Relaxed structures: CaNbB4

The outermost plane of Ca on both faces of a (11-20) film of CaNbB4 was replaced by Mg, Sr or Ba. The film has 30 atoms in its cell. They relaxed, at the in-plane lattice that an earlier step gave it.

A (11-20) film of CaNbB4, about 8 Å thick, relaxed in PBEsol:
30
Lattice="7.4121 0 0 0 5.3622 0 0 0 19.1919" pbc="T T F"
Ca 0 2.681 6.015
B 2.102 0.827 6.582
B 5.31 0.827 6.582
Nb 3.706 2.681 6.591
B 2.102 4.535 6.582
B 5.31 4.535 6.582
Ca 0 0 7.903
Nb 3.706 0 8.03
B 2.06 1.793 8.041
B 5.352 1.793 8.041
B 2.06 3.569 8.041
B 5.352 3.569 8.041
B 2.055 0.886 9.596
B 5.357 0.886 9.596
Ca 0 2.681 9.596
Nb 3.706 2.681 9.596
B 2.055 4.477 9.596
B 5.357 4.477 9.596
Nb 3.706 0 11.162
B 2.06 1.793 11.151
B 5.352 1.793 11.151
B 2.06 3.569 11.151
B 5.352 3.569 11.151
Ca 0 0 11.289
B 2.102 0.827 12.61
B 5.31 0.827 12.61
Nb 3.706 2.681 12.601
B 2.102 4.535 12.61
B 5.31 4.535 12.61
Ca 0 2.681 13.177

A (11-20) film of CaNbB4, about 8 Å thick, relaxed in r2SCAN:
30
Lattice="7.4121 0 0 0 5.3622 0 0 0 19.1919" pbc="T T F"
Ca 0 2.681 5.946
B 2.102 0.828 6.559
B 5.31 0.828 6.559
Nb 3.706 2.681 6.559
B 2.102 4.535 6.559
B 5.31 4.535 6.559
Ca 0 0 7.885
Nb 3.706 0 8.017
B 2.057 1.792 8.03
B 5.355 1.792 8.03
B 2.057 3.571 8.03
B 5.355 3.571 8.03
B 2.052 0.885 9.596
B 5.36 0.885 9.596
Ca 0 2.681 9.596
Nb 3.706 2.681 9.596
B 2.052 4.477 9.596
B 5.36 4.477 9.596
Nb 3.706 0 11.175
B 2.057 1.792 11.162
B 5.355 1.792 11.162
B 2.057 3.571 11.162
B 5.355 3.571 11.162
Ca 0 0 11.307
B 2.102 0.828 12.633
B 5.31 0.828 12.633
Nb 3.706 2.681 12.632
B 2.102 4.535 12.633
B 5.31 4.535 12.633
Ca 0 2.681 13.246

A (11-20) film of CaNbB4, about 8 Å thick, with Mg for the outermost Ca, relaxed in PBEsol:
30
Lattice="7.4121 0 0 0 5.3622 0 0 0 20.1619" pbc="T T F"
Mg 0 2.681 6.729
B 2.042 0.825 7.089
B 5.37 0.825 7.089
Nb 3.706 2.681 7.095
B 2.042 4.537 7.089
B 5.37 4.537 7.089
Ca 0 0 8.384
Nb 3.706 0 8.482
B 2.06 1.795 8.531
B 5.352 1.795 8.531
B 2.06 3.568 8.531
B 5.352 3.568 8.531
B 2.059 0.883 10.081
B 5.353 0.883 10.081
Ca 0 2.681 10.081
Nb 3.706 2.681 10.081
B 2.059 4.479 10.081
B 5.353 4.479 10.081
B 2.06 1.795 11.631
B 5.352 1.795 11.631
B 2.06 3.568 11.631
B 5.352 3.568 11.631
Nb 3.706 0 11.68
Ca 0 0 11.778
B 2.042 0.825 13.073
B 5.37 0.825 13.073
Nb 3.706 2.681 13.067
B 2.042 4.537 13.073
B 5.37 4.537 13.073
Mg 0 2.681 13.433

A (11-20) film of CaNbB4, about 8 Å thick, with Mg for the outermost Ca, relaxed in r2SCAN:
30
Lattice="7.4121 0 0 0 5.3622 0 0 0 20.1619" pbc="T T F"
Mg 0 2.681 6.683
B 2.038 0.826 7.067
B 5.374 0.826 7.067
Nb 3.706 2.681 7.061
B 2.038 4.536 7.067
B 5.374 4.536 7.067
Ca 0 0 8.374
Nb 3.706 0 8.467
B 2.054 1.794 8.52
B 5.358 1.794 8.52
B 2.054 3.569 8.52
B 5.358 3.569 8.52
B 2.058 0.883 10.081
B 5.354 0.883 10.081
Ca 0 2.681 10.081
Nb 3.706 2.681 10.081
B 2.058 4.48 10.081
B 5.354 4.48 10.081
B 2.054 1.794 11.642
B 5.358 1.794 11.642
B 2.054 3.569 11.642
B 5.358 3.569 11.642
Nb 3.706 0 11.695
Ca 0 0 11.788
B 2.038 0.826 13.095
B 5.374 0.826 13.095
Nb 3.706 2.681 13.101
B 2.038 4.536 13.095
B 5.374 4.536 13.095
Mg 0 2.681 13.479

A (11-20) film of CaNbB4, about 8 Å thick, with Sr for the outermost Ca, relaxed in PBEsol:
30
Lattice="7.4121 0 0 0 5.3622 0 0 0 20.1619" pbc="T T F"
Sr 0 2.681 6.278
B 2.132 0.828 7.06
B 5.28 0.828 7.06
Nb 3.706 2.681 7.078
B 2.132 4.535 7.06
B 5.28 4.535 7.06
Ca 0 0 8.379
Nb 3.706 0 8.532
B 2.065 1.791 8.525
B 5.347 1.791 8.525
B 2.065 3.571 8.525
B 5.347 3.571 8.525
B 2.048 0.888 10.081
B 5.364 0.888 10.081
Ca 0 2.681 10.081
Nb 3.706 2.681 10.081
B 2.048 4.474 10.081
B 5.364 4.474 10.081
Nb 3.706 0 11.63
B 2.065 1.791 11.637
B 5.347 1.791 11.637
B 2.065 3.571 11.637
B 5.347 3.571 11.637
Ca 0 0 11.783
B 2.132 0.828 13.102
B 5.28 0.828 13.102
Nb 3.706 2.681 13.084
B 2.132 4.535 13.102
B 5.28 4.535 13.102
Sr 0 2.681 13.884

A (11-20) film of CaNbB4, about 8 Å thick, with Sr for the outermost Ca, relaxed in r2SCAN:
30
Lattice="7.4121 0 0 0 5.3622 0 0 0 20.1619" pbc="T T F"
Sr 0 2.681 6.196
B 2.133 0.828 7.037
B 5.279 0.828 7.037
Nb 3.706 2.681 7.048
B 2.133 4.534 7.037
B 5.279 4.534 7.037
Ca 0 0 8.359
Nb 3.706 0 8.519
B 2.063 1.79 8.515
B 5.349 1.79 8.515
B 2.063 3.572 8.515
B 5.349 3.572 8.515
B 2.045 0.888 10.081
B 5.367 0.888 10.081
Ca 0 2.681 10.081
Nb 3.706 2.681 10.081
B 2.045 4.474 10.081
B 5.367 4.474 10.081
Nb 3.706 0 11.643
B 2.063 1.79 11.647
B 5.349 1.79 11.647
B 2.063 3.572 11.647
B 5.349 3.572 11.647
Ca 0 0 11.803
B 2.133 0.828 13.125
B 5.279 0.828 13.125
Nb 3.706 2.681 13.114
B 2.133 4.534 13.125
B 5.279 4.534 13.125
Sr 0 2.681 13.966

A (11-20) film of CaNbB4, about 8 Å thick, with Ba for the outermost Ca, relaxed in PBEsol:
30
Lattice="7.4121 0 0 0 5.3622 0 0 0 20.1619" pbc="T T F"
Ba 0 2.681 6.063
B 2.158 0.827 7.057
B 5.254 0.827 7.057
Nb 3.706 2.681 7.089
B 2.158 4.536 7.057
B 5.254 4.536 7.057
Ca 0 0 8.369
Nb 3.706 0 8.547
B 2.065 1.791 8.523
B 5.347 1.791 8.523
B 2.065 3.571 8.523
B 5.347 3.571 8.523
B 2.041 0.89 10.081
B 5.372 0.89 10.081
Ca 0 2.681 10.081
Nb 3.706 2.681 10.081
B 2.041 4.472 10.081
B 5.372 4.472 10.081
Nb 3.706 0 11.615
B 2.065 1.791 11.639
B 5.347 1.791 11.639
B 2.065 3.571 11.639
B 5.347 3.571 11.639
Ca 0 0 11.793
B 2.158 0.827 13.105
B 5.254 0.827 13.105
Nb 3.706 2.681 13.073
B 2.158 4.536 13.105
B 5.254 4.536 13.105
Ba 0 2.681 14.099

A (11-20) film of CaNbB4, about 8 Å thick, with Ba for the outermost Ca, relaxed in r2SCAN:
30
Lattice="7.4121 0 0 0 5.3622 0 0 0 20.1619" pbc="T T F"
Ba 0 2.681 5.96
B 2.159 0.827 7.036
B 5.253 0.827 7.036
B 2.159 4.535 7.036
B 5.253 4.535 7.036
Nb 3.706 2.681 7.062
Ca 0 0 8.347
Nb 3.706 0 8.534
B 2.064 1.79 8.514
B 5.348 1.79 8.514
B 2.064 3.572 8.514
B 5.348 3.572 8.514
B 2.037 0.89 10.081
B 5.375 0.89 10.081
Ca 0 2.681 10.081
Nb 3.706 2.681 10.081
B 2.037 4.472 10.081
B 5.375 4.472 10.081
Nb 3.706 0 11.628
B 2.064 1.79 11.648
B 5.348 1.79 11.648
B 2.064 3.572 11.648
B 5.348 3.572 11.648
Ca 0 0 11.815
B 2.159 0.827 13.126
B 5.253 0.827 13.126
Nb 3.706 2.681 13.1
B 2.159 4.535 13.126
B 5.253 4.535 13.126
Ba 0 2.681 14.201
